Relaxed crystal structures

Na2AgAs (Cmcm), relaxed in HSE06:
{"group": "Cmcm", "cell": {"a": 8.823, "b": 7.417, "c": 5.678}, "sites": [["Na", "8g", 0.1763, 0.6437, 0.25], ["Ag", "4a", 0, 0, 0], ["As", "4c", 0, 0.2837, 0.25]]}

ThAgAsO (P4/nmm), relaxed in HSE06:
{"group": "P4/nmm", "origin": 2, "cell": {"a": 4.019, "c": 9.029}, "sites": [["Th", "2c", 0.25, 0.25, 0.1471], ["Ag", "2b", 0.75, 0.25, 0.5], ["As", "2c", 0.25, 0.25, 0.7069], ["O", "2a", 0.75, 0.25, 0]]}

MgAgAs (F-43m), relaxed in HSE06:
{"group": "F-43m", "cell": {"a": 6.3}, "sites": [["As", "4a", 0, 0, 0], ["Ag", "4c", 0.25, 0.25, 0.25], ["Mg", "4d", 0.75, 0.75, 0.75]]}

Li2AgAs (F-43m), relaxed in HSE06:
{"group": "F-43m", "cell": {"a": 6.29}, "sites": [["As", "4a", 0, 0, 0], ["Ag", "4c", 0.25, 0.25, 0.25], ["Li", "4d", 0.75, 0.75, 0.75], ["Li", "4b", 0.5, 0.5, 0.5]]}

Li5AgAs2 (I-42d), relaxed in HSE06:
{"group": "I-42d", "cell": {"a": 6.18, "c": 12.351}, "sites": [["Ag", "4a", 0, 0, 0], ["Li", "4b", 0, 0, 0.5], ["Li", "8c", 0, 0, 0.2399], ["Li", "8d", 0.7288, 0.25, 0.125], ["As", "8d", 0.2711, 0.25, 0.125]]}

Li5AgAs2 (P-4m2), relaxed in HSE06:
{"group": "P-4m2", "cell": {"a": 4.399, "c": 6.123}, "sites": [["Ag", "1a", 0, 0, 0], ["Li", "1b", 0.5, 0.5, 0], ["Li", "1c", 0.5, 0.5, 0.5], ["Li", "1d", 0, 0, 0.5], ["Li", "2g", 0, 0.5, 0.7441], ["As", "2g", 0, 0.5, 0.2666]]}

Li5AgAs2 (P-6m2), relaxed in HSE06:
{"group": "P-6m2", "cell": {"a": 4.434, "c": 7.783}, "sites": [["Ag", "1a", 0, 0, 0], ["As", "1c", "1/3", "2/3", 0], ["Li", "1b", 0, 0, 0.5], ["As", "1f", "2/3", "1/3", 0.5], ["Li", "2h", "1/3", "2/3", 0.3362], ["Li", "2i", "2/3", "1/3", 0.1693]]}

Li5AgAs2 (Pmmn), relaxed in HSE06:
{"group": "Pmmn", "origin": 2, "cell": {"a": 4.419, "b": 7.79, "c": 7.638}, "sites": [["Ag", "2a", 0.25, 0.25, 0.2537], ["Li", "2b", 0.25, 0.75, 0.2545], ["As", "2a", 0.25, 0.25, 0.5946], ["As", "2b", 0.25, 0.75, 0.9288], ["Li", "4e", 0.25, 0.5842, 0.5859], ["Li", "4e", 0.25, 0.0825, 0.9196]]}

Li5AgAs2 (R-3m), relaxed in HSE06:
{"group": "R-3m", "cell": {"a": 4.36, "c": 24.851}, "sites": [["Ag", "3a", 0, 0, 0], ["As", "6c", 0, 0, 0.101], ["Li", "6c", 0, 0, 0.2128], ["Li", "6c", 0, 0, 0.3956], ["Li", "3b", 0, 0, 0.5]]}

Li5AgAs2 (Pm), relaxed in HSE06:
{"group": "Pm", "cell": {"a": 4.627, "b": 4.45, "c": 5.82, "beta": 90.7}, "sites": [["Li", "1a", 0, 0, 0], ["Li", "1a", 0.0037, 0, 0.4962], ["Li", "1a", 0.4549, 0, 0.7534], ["Li", "1b", 0.1515, 0.5, 0.2454], ["Li", "1b", 0.611, 0.5, 0.502], ["Ag", "1b", 0.6273, 0.5, 0.0016], ["As", "1a", 0.5106, 0, 0.2648], ["As", "1b", 0.0945, 0.5, 0.735]]}

Li5AgAs2 (P3m1), relaxed in HSE06:
{"group": "P3m1", "cell": {"a": 4.372, "c": 7.845}, "sites": [["Li", "1a", 0, 0, 0], ["Li", "1a", 0, 0, 0.332], ["Li", "1b", "1/3", "2/3", 0.1672], ["Li", "1b", "1/3", "2/3", 0.6418], ["Li", "1c", "2/3", "1/3", 0.8221], ["Ag", "1c", "2/3", "1/3", 0.4874], ["As", "1a", 0, 0, 0.6678], ["As", "1c", "2/3", "1/3", 0.1522]]}
